Relaxed structures: amorphous Si31S43Se26

A learned potential made each cell by melting and quenching, and DFT then relaxed it at 0 K.

A cell of the glass, with its volume free (43 S, 26 Se and 31 Si atoms), relaxed in r2SCAN+rVV10:
100
Lattice="14.2492 0 0 0 14.2492 0 0 0 14.2492" pbc="T T T"
Se 12.83 6.159 0.012
Si 5.058 2.566 0.096
Si 3.87 8.02 0.181
S 5.83 8.836 0.197
S 9.823 4.35 0.32
Si 10.066 11.035 0.311
Se 6.037 0.56 0.531
S 12.894 2.695 0.825
S 2.36 14.22 0.941
S 1.725 3.439 1.075
S 9.872 1.07 1.348
S 8.501 9.95 1.25
S 4.698 11.943 1.688
Se 11.6 11.986 1.694
Si 4.314 14.04 1.809
Se 3.812 3.351 1.885
S 3.998 7.052 2.113
Si 5.778 8.195 2.225
S 7.573 7.089 2.602
Si 10.296 13.644 2.62
S 10.996 7.599 2.699
Se 1.857 9.857 2.715
Si 9.102 8.577 2.77
Se 8.257 12.804 3.158
Si 3.856 10.854 3.32
S 4.694 0.68 3.748
S 5.561 9.61 3.825
Se 11.724 0.301 4.165
S 0.765 6.727 4.395
Si 11.2 8.527 4.629
S 12.627 10.158 4.603
Se 9.743 4.526 4.723
Si 1.376 8.773 4.687
S 9.306 9.53 4.665
Se 6.257 5.259 4.94
S 3.102 12.018 4.943
Si 8.091 13.37 5.341
Si 4.617 13.472 5.285
S 12.977 3.675 5.622
Se 8.389 1.352 5.725
Se 8.286 6.043 5.843
S 6.319 12.299 5.789
Se 3.105 4.472 5.931
S 14.187 9.79 5.906
Si 10.426 0.323 6.049
Si 11.38 5.006 6.186
Si 1.954 6.449 6.171
Se 3.079 8.44 6.157
Se 11.658 7.264 6.502
S 9.708 12.615 6.52
S 4.209 0.517 6.925
Si 5.132 5.043 6.867
Si 12.485 2.841 7.539
S 11.721 0.841 7.653
Se 1.318 1.619 7.687
S 0.605 6.302 7.832
S 7.339 10.22 7.919
S 5.014 6.851 8.015
S 11.078 4.313 8.19
S 3.925 11.392 8.375
Se 6.046 3.689 8.474
Si 3.609 13.505 8.573
Se 1.334 13.673 8.671
S 14.126 2.75 8.912
Si 5.905 11.216 9.177
S 8.29 7.179 9.298
Si 5.017 5.405 9.584
Se 6.748 13.306 9.551
Si 1.678 6.268 9.679
Si 7.804 9.226 9.741
S 3.055 4.644 9.892
S 2.42 8.212 10.131
Se 4.739 14.198 10.431
S 9.524 10.179 10.561
Se 11.437 7.2 10.765
Se 5.917 9.733 10.92
S 8.749 4.395 11.135
Se 0.217 5.322 11.162
Si 7.842 6.327 11.194
S 5.723 6.119 11.453
Si 10.12 8.67 11.936
S 11.977 3.231 11.985
Si 13.199 6.917 12.143
Si 1.953 8.221 12.229
S 8.648 1.493 12.415
S 0.65 1.244 12.537
S 14.172 8.749 12.528
S 3.682 2.371 12.745
S 8.469 7.593 12.809
S 11.868 14.144 12.904
Si 8.53 3.527 13.089
Si 12.927 1.723 13.186
Se 2.766 6.391 13.301
S 11.281 9.667 13.436
Se 2.925 9.882 13.411
Se 8.786 12.51 13.358
Si 9.884 0.244 13.662
Si 11.837 4.155 13.889
Si 2.084 1.773 14.047
Se 6.64 4.187 14.245

A cell of the glass, with its volume free (43 S, 26 Se and 31 Si atoms), relaxed in r2SCAN+rVV10:
100
Lattice="14.1803 0 0 0 14.1803 0 0 0 14.1803" pbc="T T T"
Se 3.426 5.558 0.099
Si 3.849 8.98 0.135
Se 3.102 1.955 0.232
S 11.394 6.724 0.168
Se 5.958 9.822 0.184
S 13.505 11.817 0.205
Se 13.954 4.194 0.336
Se 9.66 0.207 0.381
Si 0.119 13.775 0.443
Si 9.377 7.694 0.658
Se 7.534 6.432 0.996
S 0.321 7.609 0.965
Si 1.186 11.362 1.147
Si 11.959 4.746 1.277
S 12.949 0.939 1.375
S 6.417 13.154 1.398
Se 6.567 2.931 1.487
S 10.445 3.325 1.505
S 1.83 13.327 1.637
S 9.194 11.186 1.681
Si 12.59 7.516 1.904
Si 4.365 2.607 2.033
S 3.606 8.194 2.12
Si 9.715 9.264 2.431
Si 1.538 8.342 2.575
Se 11.985 9.528 2.674
Si 7.706 12.253 2.85
S 1.097 10.381 3.023
Se 3.637 4.43 3.167
Se 12.174 5.76 3.296
S 4.119 1.133 3.573
S 10.274 0.556 3.926
S 6.41 11.039 4.039
S 8.757 8.488 4.138
S 1.071 7.099 4.221
Si 8.719 13.451 4.61
Si 3.302 2.768 4.698
S 1.185 2.751 5.026
Si 8.024 10.233 5.19
Se 13.266 14.03 5.365
S 3.303 9.569 5.586
S 9.547 11.673 5.572
S 7.152 0.19 5.746
Si 11.363 1.105 5.721
S 8.484 3.331 5.78
Si 2.429 7.648 5.797
Se 11.995 3.271 5.918
S 4.03 6.261 5.852
Si 0.784 1.061 6.319
S 10.055 6.187 6.342
S 4.42 2.974 6.507
S 2.554 14.051 6.542
Si 8.321 1.552 6.948
S 7.317 9.223 6.928
Si 10.065 4.135 7.015
S 0.703 11.195 7.074
Si 3.608 4.767 7.319
Se 11.868 7.092 7.335
S 10.18 0.514 7.388
S 11.329 9.182 7.429
Si 2.218 9.76 7.416
S 1.268 7.861 7.557
S 4.85 11.464 8.146
Se 1.5 4.694 8.201
S 0.375 1.45 8.377
Se 6.928 10.873 8.373
Si 2.171 0.303 8.611
S 12.403 12.627 8.818
Se 5.607 0.222 9.018
Se 7.371 1.934 9
Si 0.147 11.753 9.049
Se 9.813 3.731 9.131
Se 4.794 5.224 9.197
Se 3.66 9.855 9.172
S 10.395 9.662 9.257
S 3.736 1.32 9.636
S 1.746 12.847 9.942
Si 2.686 5.226 10.081
Si 11.864 10.987 10.078
S 13.812 10.147 10.384
Se 2.291 7.283 11.096
S 9.366 12.661 11.307
S 1.977 3.69 11.428
Se 5.392 3.595 11.863
S 5.857 7.182 11.873
S 11.121 11.714 11.96
Se 11.676 2.401 12.245
S 7.916 11.882 12.524
Se 8.528 3.52 12.643
S 6.377 0.595 12.678
Se 0.556 0.712 12.673
Si 3.883 7.189 12.752
S 8.93 8.537 12.931
Si 3.45 3.704 12.98
Si 6.632 2.561 13.43
Si 6.955 7.951 13.52
Se 2.283 10.424 13.56
Si 13.308 2.087 13.788
Si 10.037 2.331 13.774
Si 7.64 13.583 13.859

A cell of the glass, with its volume free (43 S, 26 Se and 31 Si atoms), relaxed in r2SCAN+rVV10:
100
Lattice="14.2518 0 0 0 14.2518 0 0 0 14.2518" pbc="T T T"
S 0.032 1.293 0.124
Si 13.282 13.671 0.431
S 0.537 5.597 0.526
S 8.984 7.169 0.524
Si 6.261 2.779 0.592
S 5.369 12.023 0.681
S 13.928 9.301 1.124
Se 3.23 9.249 1.209
Se 10.364 10.469 1.346
Si 10.654 12.738 1.376
Si 4.98 13.992 1.392
S 8.199 2.777 1.496
S 2.909 0.269 1.593
Se 4.627 4.001 1.63
S 8.626 13.301 1.814
Se 6.708 9.3 2.232
Si 4.798 10.571 2.184
Si 1.322 9.481 2.409
S 12.188 6.452 2.461
Se 12.424 13.537 2.563
Si 8.116 0.954 2.664
Si 13.242 8.112 2.84
Se 5.938 0.49 3.34
S 1.168 11.411 3.326
S 7.295 5.836 3.365
Si 10.479 9.811 3.524
S 13.516 3.597 3.612
Si 5.368 4.988 3.556
S 9.528 7.903 3.722
S 2.358 2.585 3.841
Si 6.244 7.677 3.797
S 0.947 7.896 3.766
Se 4.104 6.849 3.852
S 4.617 11.48 4.102
S 0.425 1.968 4.211
S 12.443 9.619 4.234
Se 9.984 3.604 4.49
Se 9.296 1.272 4.586
Si 2.606 11.369 4.84
S 9.269 10.907 4.925
S 5.302 3.679 5.236
Se 12.109 3.792 5.327
Si 8.85 8.888 5.471
Si 3.24 3.261 5.648
Se 6.676 8.396 5.932
Se 2.063 13.143 6.163
S 2.627 9.812 6.321
Se 1.928 4.803 6.763
S 11.977 11.223 7.019
Se 9.993 7.949 7.236
S 3.51 1.868 7.262
Se 13.547 7.915 7.648
Si 2.335 11.441 7.662
Si 11.731 9.277 7.847
S 10.405 1.729 8.082
Se 6.744 1.567 8.171
Si 3.062 3.639 8.345
Se 4.825 5.06 8.776
S 3.99 12.18 8.802
S 9.296 12.642 8.826
Si 11.261 11.815 8.927
S 0.717 11.121 9.014
S 2.488 7.994 9.052
Si 8.708 2.214 9.237
S 5.352 8.916 9.23
Si 0.587 8.985 9.168
Si 6.274 3.461 9.298
Se 7.564 9.229 9.356
Si 10.379 0.092 9.496
S 8.203 4.256 9.61
S 12.296 13.497 9.787
S 1.907 3.081 10.044
Se 11.378 9.855 10.049
Si 4.581 10.68 10.201
Se 9.234 1.128 11.176
Si 2.295 8.306 11.167
S 0.199 8.641 11.247
S 6.091 11.737 11.296
Se 5.571 2.395 11.353
Si 7.208 9.949 11.492
S 9.262 6.696 11.608
Si 3.086 2.326 11.653
S 14.098 4.989 11.671
S 3.252 10.12 11.781
Se 2.708 0.097 11.981
Se 3.219 6.589 12.365
S 6.274 8.36 12.616
S 8.986 10.103 12.612
Se 6.324 4.048 12.872
Si 1.522 5.171 12.933
Si 8.338 8.06 12.969
S 12.165 7.507 13.229
S 2.601 3.336 13.416
Si 10.397 6.354 13.381
Si 13.093 5.624 13.48
Se 11.365 13.276 13.51
Se 11.252 4.292 13.786
S 5.829 0.852 14.029
S 0.657 12.386 14.088
Si 1.708 14.243 14.082

A cell of the glass, with its volume free (43 S, 26 Se and 31 Si atoms), relaxed in r2SCAN+rVV10:
100
Lattice="14.7265 0 0 0 14.7265 0 0 0 14.7265" pbc="T T T"
Si 8.038 11.086 0.02
Se 10.625 1.853 0.338
S 1.813 6.476 0.341
S 6.974 12.938 0.29
S 5.33 6.425 0.591
Se 1.687 13.95 0.584
Se 6.992 3.023 1.134
Si 14.239 13.744 1.199
Si 14.472 2.427 1.71
Se 13.744 11.685 1.829
S 1.837 2.531 1.94
S 8.092 10.418 2.029
Si 6.771 12.083 2.213
Si 2.211 0.495 2.444
S 13.5 0.629 2.4
S 8.176 6.476 2.386
S 4.782 11.457 2.748
Si 7.838 4.406 2.773
S 4.278 0.426 2.953
Se 13.505 4.029 3.032
S 10.677 13.182 3.285
Se 9.772 3.474 3.527
Se 0.631 5.347 3.629
S 11.617 9.65 3.578
Si 12.116 11.566 3.583
S 5.118 7.883 3.767
Se 7.209 13.501 3.939
Si 6.811 6.609 4.046
S 8.577 1.703 4.15
S 6.365 4.546 4.297
S 1.383 14.554 4.291
Si 5.546 12.116 4.619
Si 3.431 14.717 4.881
Se 3.217 3.263 5.046
Si 11.346 13.715 5.231
S 13.015 12.437 5.381
S 6.81 10.616 5.491
Se 11.789 1.218 5.572
Si 1.275 4.33 5.623
Si 5.906 8.696 5.576
S 7.61 7.439 5.824
S 4.131 12.977 5.944
S 8.206 1.959 6.15
Se 12.817 6.878 6.237
S 3.726 1.528 6.355
S 14.345 3.373 6.519
Si 9.977 0.972 6.926
Se 9.807 13.435 6.936
S 1.502 5.988 6.963
Se 4.287 8.555 7.175
Se 9.975 5.014 7.334
Si 14.196 5.376 7.308
Si 11.283 6.835 7.935
S 10.323 8.758 7.938
S 6.173 11.418 8.547
S 10.31 1.708 8.92
Si 5.542 9.423 8.877
Se 13.671 10.655 8.907
Si 9.476 3.682 9.115
S 7.336 3.617 9.313
S 13.6 4.977 9.306
S 7.195 0.081 9.436
Se 7.097 7.818 9.398
Se 3.565 13.634 9.444
Si 9.124 8.855 9.718
Se 12.554 6.864 9.826
S 0.829 10.011 9.949
Si 4.85 11.864 10.169
S 8.981 10.9 10.304
Si 7.118 1.891 10.545
Si 5.366 14.502 10.529
Se 4.109 9.781 10.64
Si 13.309 11.835 10.793
S 11.584 13.097 10.885
Se 10.406 4.53 10.997
Se 0.222 13.413 11.246
S 5.102 1.744 11.278
S 12.471 1.62 11.744
Se 10.01 8.017 11.659
S 5.725 12.849 11.849
Si 0.149 9.361 11.901
Si 12.994 14.305 11.893
S 8.46 1.712 12.229
S 14.631 7.261 12.197
S 3.452 6.751 12.27
Si 9.066 10.014 12.257
S 13.117 10.429 12.394
Si 8.958 3.751 12.566
Se 7.269 5.261 12.724
Si 1.736 7.551 13.228
Se 7.06 9.65 13.279
S 1.738 9.688 13.292
Se 10.095 11.324 13.798
Si 12.517 1.578 13.882
S 4.098 3.763 13.946
S 12.748 14.135 14.123
Si 3.636 5.819 14.182
S 14.203 2.741 14.328
Se 10.279 4.082 14.433
Si 6.016 4.561 14.522

A cell of the glass, with its volume free (43 S, 26 Se and 31 Si atoms), relaxed in r2SCAN+rVV10:
100
Lattice="14.3934 0 0 0 14.3934 0 0 0 14.3934" pbc="T T T"
Se 3.199 13.506 0.019
S 0.314 1.253 0.265
S 8.33 0.319 0.429
Se 6.346 8.06 0.679
S 8.149 9.377 0.669
S 0.497 4.726 0.854
S 11.402 7.772 0.945
S 9.082 3.582 1.098
Si 11.163 3.098 1.324
Si 7.925 13.01 1.626
Se 11.721 0.924 1.776
Si 8.109 1.87 1.896
Se 5.946 2.478 2.084
Se 2.593 9.532 2.352
S 11.843 4.633 2.647
Se 3.056 0.72 2.714
Si 13.98 4.366 2.747
S 6.077 13.047 2.685
Se 12.075 8.395 2.918
Se 9.739 12.366 2.851
S 4.517 6.541 3.031
Si 6.315 7.67 2.977
Si 5.256 0.596 3.195
S 0.629 12.52 3.433
Si 10.473 0.066 3.491
S 8.08 6.604 3.493
S 0.104 2.6 3.819
Si 3.825 8.404 3.894
Se 8.726 1.399 4.047
S 0.525 5.81 4.008
S 10.407 9.251 4.105
S 5.786 9.352 4.113
Si 1.781 10.818 4.091
Si 2.246 13.629 4.282
S 3.307 3.64 5.003
Si 1.189 4.029 4.996
Si 9.187 7.72 4.96
Se 3.544 11.949 5.056
S 11.752 13.946 5.137
S 0.736 9.499 5.31
Se 5.459 0.779 5.451
S 11.358 3.108 5.741
S 1.666 0.528 5.882
Se 2.72 8.223 5.91
Si 3.444 1.728 5.985
S 10.168 6.237 6.128
Si 11.426 1.137 6.526
S 8.202 8.811 6.487
S 4.861 6.935 7.149
Se 1.065 4.274 7.253
Se 9.397 0.749 7.51
Si 12.227 3.471 7.663
S 13.484 5.177 7.721
Si 9.292 7.403 7.688
Se 13.143 1.406 8.008
Se 3.772 2.159 8.186
S 4.638 10.019 8.348
S 6.388 13.856 8.473
S 2.922 13.143 8.578
Si 4.279 7.922 8.859
Si 4.447 0.15 9.04
S 10.701 3.965 9.1
Se 10.911 8.142 9.103
Se 7.838 6.57 9.235
Si 9.708 2.086 9.336
S 1.436 10.313 9.296
Si 3.35 11.238 9.483
S 10.333 12.226 9.473
S 2.337 7.218 9.572
S 13.661 12.933 10.031
Se 7.632 2.618 10.078
Si 6.854 0.489 10.289
Si 9.236 7.73 10.608
S 3.898 4.262 10.735
S 5.251 7.587 10.803
Si 0.19 11.161 10.761
Si 11.984 11.857 10.754
S 10.807 1.104 10.879
S 12.853 9.93 10.978
S 4.902 0.748 11.054
Si 3.563 6.36 11.071
Si 9.908 13.587 11.086
Se 1.723 0.297 11.478
S 8.68 9.657 11.5
Se 4.263 11.538 11.524
S 7.862 13.572 11.631
Se 0.552 3.619 11.848
Si 2.523 12.73 12.4
Si 2.702 4.129 12.469
Se 9.598 6.64 12.623
S 0.932 11.342 12.738
Se 11.141 12.643 12.743
S 2.831 6.183 13.085
Si 9.454 8.808 13.261
Si 2.16 0.99 13.603
Se 11.918 3.333 13.589
S 3.447 2.701 13.87
Si 14.162 3.195 13.947
S 11.25 9.524 14.151
Se 7.562 11.423 14.293

A cell of the glass, with its volume free (43 S, 26 Se and 31 Si atoms), relaxed in r2SCAN+rVV10:
100
Lattice="14.1093 0 0 0 14.1093 0 0 0 14.1093" pbc="T T T"
S 1.121 2.213 0.177
S 12.197 3.98 0.346
S 1.006 5.773 0.258
S 9.534 6.089 0.392
Se 10.767 9.448 0.719
Si 5.569 1.013 0.887
Si 0.346 13.036 1.047
Si 7.948 12.976 1.443
Se 13.895 1.066 1.595
S 2.163 12.073 1.707
S 4.05 2.185 1.758
Si 0.713 10.509 1.86
Se 6.647 11.225 2.139
S 13.108 11.763 2.135
S 7.201 0.707 2.21
Se 9.816 12.604 2.698
S 12.662 6.809 2.951
S 6.796 3.857 3.225
S 1.318 9.096 3.357
S 10.004 4.702 3.455
Si 8.338 11.153 3.65
Si 3.984 1.92 3.891
S 6.172 6.95 3.955
Se 8.995 8.997 3.988
Si 13.689 8.24 4.207
Si 11.551 5.714 4.397
S 2.038 1.223 4.515
Si 8.339 3.716 4.597
S 5.153 0.356 4.766
S 12.282 2.326 4.813
S 12.29 9.711 4.773
Se 3.835 3.935 4.949
Se 8.865 1.511 4.956
Si 5.829 5.076 4.958
Se 4.586 9.767 5.023
Se 13.157 4.278 5.484
S 7.907 11.697 5.688
Si 3.303 0.13 5.84
Si 5.647 7.892 5.792
Se 2.322 12.203 5.828
Se 0.397 7.11 6.08
Si 8.542 9.704 6.102
Si 10.698 1.891 6.195
S 10.767 6.689 6.182
S 7.492 4.631 6.297
Si 11.683 8.713 6.553
Se 4.595 6.312 6.896
Si 3.753 10.738 6.865
S 7.266 8.411 7.145
Se 10.919 13.949 7.153
Se 0.129 1.443 7.425
Si 11.879 4.888 7.473
S 10.217 9.832 7.526
S 10.34 3.459 7.615
Se 13.591 8.499 7.743
S 13.545 11.809 7.723
S 3.788 0.967 7.756
S 2.661 9.435 8.218
Si 12.963 13.82 8.164
S 5.042 11.57 8.348
S 7.645 1.462 8.728
Si 2.047 1.777 8.668
Se 2.241 4.067 8.763
S 12.778 5.531 9.063
Si 3.389 10.915 9.568
Si 0.086 11.982 9.746
S 2.118 12.618 9.798
S 8.663 6.252 9.864
S 7.939 13.954 9.937
Se 6.823 3.069 10.01
S 5.526 7.729 10.193
S 12.989 13.675 10.29
S 6.07 13.469 10.718
S 1.996 1.355 10.758
S 13.853 10.174 10.804
Si 1.831 3.462 10.913
Si 8.325 4.484 11.027
S 2.171 7.113 11.152
Si 7.267 7.088 11.256
S 13.988 4.097 11.511
Si 4.01 8.128 11.651
Se 3.707 10.385 11.758
S 10.075 3.6 11.884
Se 11.683 6.987 12.066
Se 8.191 8.848 12.379
Se 3.406 3.952 12.47
Se 6.805 5.268 12.529
Si 6.469 13.998 12.739
Si 13.561 10.833 12.845
Si 2.586 6.029 12.959
S 0.257 12.812 13.028
Se 11.267 10.968 13.107
S 6.332 1.96 13.24
Si 10.905 5.141 13.159
Se 8.481 13.067 13.339
Si 10.012 7.846 13.384
Si 0.048 3.975 13.623
Se 4.244 7.367 13.803
S 4.917 13.296 14.043
Se 0.446 9.224 14.107
